Relaxed surfaces of Hf2Zr2N3 (C2/m)

Miller indices refer to the conventional cell with roughly a = 10.8 Å, b = 3.3 Å, c = 5.6 Å, beta = 101.9°. A slab's termination, or an adsorbate's site, needn't be the most stable one. Unless it was free, the lattice is the bulk crystal's, which may come from another functional.

A (31-1) slab (8 Hf, 12 N and 8 Zr atoms), relaxed in RPBE:
28
Lattice="6.4841 0 0 3.0661 6.4668 0 0 0 22.0953" pbc="T T F"
N 6.484 0.012 7.451
N 3.12 3.235 7.487
N 6.41 3.261 7.478
Hf 1.475 1.686 7.581
Zr 4.849 1.659 7.666
Zr 4.704 4.84 7.668
Hf 8.072 4.793 7.696
Hf 6.378 3.245 9.814
Zr 0.029 0.039 9.909
N 4.818 1.608 9.874
Zr 3.163 3.221 9.936
N 4.761 4.832 9.881
N 7.991 4.871 9.855
Hf 6.369 6.434 9.95
Hf 4.71 4.866 12.145
N 3.253 0.001 12.215
Zr 4.85 1.613 12.16
N 3.195 3.225 12.221
Zr 7.984 4.794 12.187
N 3.089 6.429 12.241
Hf 1.635 1.588 12.281
Hf 6.426 0.04 14.4
Zr 3.165 3.174 14.429
Zr 6.375 6.46 14.427
Hf 6.538 3.147 14.514
N 1.603 1.573 14.618
N 4.893 1.599 14.608
N 8.013 4.821 14.644

A (31-1) slab with CO added as an adsorbate (1 C, 8 Hf, 12 N, 1 O and 8 Zr atoms), relaxed in RPBE with the first 14 atoms held:
30
Lattice="6.4841 0 0 3.0661 6.4668 0 0 0 22.0953" pbc="T T F"
N 6.484 0.012 6.201
N 3.12 3.235 6.237
N 6.41 3.261 6.228
Hf 1.475 1.686 6.331
Zr 4.849 1.659 6.416
Zr 4.704 4.84 6.418
Hf 8.072 4.793 6.446
N 4.818 1.608 8.624
Hf 6.378 3.245 8.564
N 4.761 4.832 8.631
N 7.991 4.871 8.605
Zr 0.029 0.039 8.659
Zr 3.163 3.221 8.686
Hf 6.369 6.434 8.7
Zr 4.832 1.605 10.907
Zr 7.995 4.811 10.912
N 3.248 0.003 10.99
Hf 1.634 1.583 10.999
N 3.191 3.221 10.965
Hf 4.745 4.848 10.974
N 3.11 6.43 11.001
Zr 3.097 3.188 13.138
Hf 9.523 6.46 13.136
Zr 6.358 6.418 13.222
N 1.526 1.571 13.347
Hf 6.411 3.203 13.318
N 8.027 4.812 13.259
N 4.846 1.591 13.373
C 4.646 4.836 13.416
O 5.605 4.796 14.532

A (31-1) slab with CO added as an adsorbate (1 C, 8 Hf, 12 N, 1 O and 8 Zr atoms), relaxed in RPBE with the first 14 atoms held:
30
Lattice="6.4841 0 0 3.0661 6.4668 0 0 0 22.0953" pbc="T T F"
N 6.484 0.012 6.201
N 3.12 3.235 6.237
N 6.41 3.261 6.228
Hf 1.475 1.686 6.331
Zr 4.849 1.659 6.416
Zr 4.704 4.84 6.418
Hf 8.072 4.793 6.446
N 4.818 1.608 8.624
Hf 6.378 3.245 8.564
N 4.761 4.832 8.631
N 7.991 4.871 8.605
Zr 0.029 0.039 8.659
Zr 3.163 3.221 8.686
Hf 6.369 6.434 8.7
Zr 4.845 1.606 10.906
Zr 7.993 4.814 10.915
N 3.25 0.003 10.956
Hf 1.634 1.592 10.994
N 3.189 3.212 11.009
Hf 4.693 4.87 10.969
N 3.102 6.449 11.024
Zr 6.405 6.449 13.136
Zr 3.173 3.23 13.237
Hf 6.46 3.207 13.174
Hf 3.092 6.443 13.221
N 1.634 1.571 13.326
N 7.965 4.83 13.255
N 4.934 1.593 13.359
C 4.853 4.817 13.437
O 3.869 4.885 14.535

A (31-1) slab with CO added as an adsorbate (1 C, 8 Hf, 12 N, 1 O and 8 Zr atoms), relaxed in RPBE with the first 14 atoms held:
30
Lattice="6.4841 0 0 3.0661 6.4668 0 0 0 22.0953" pbc="T T F"
N 6.484 0.012 6.201
N 3.12 3.235 6.237
N 6.41 3.261 6.228
Hf 1.475 1.686 6.331
Zr 4.849 1.659 6.416
Zr 4.704 4.84 6.418
Hf 8.072 4.793 6.446
N 4.818 1.608 8.624
Hf 6.378 3.245 8.564
N 4.761 4.832 8.631
N 7.991 4.871 8.605
Zr 0.029 0.039 8.659
Zr 3.163 3.221 8.686
Hf 6.369 6.434 8.7
Zr 4.836 1.632 10.922
Zr 7.998 4.823 10.917
N 6.323 6.464 10.944
Hf 1.643 1.583 10.994
N 3.16 3.239 11.013
Hf 4.724 4.853 10.96
N 3.098 6.433 10.996
Zr 3.293 0.039 13.138
Hf 6.485 0.043 13.131
Zr 3.173 3.228 13.232
N 4.901 1.55 13.297
N 1.572 1.68 13.29
Hf 6.412 3.239 13.326
N 7.988 4.848 13.34
C 4.737 4.976 13.505
O 4.778 3.945 14.547
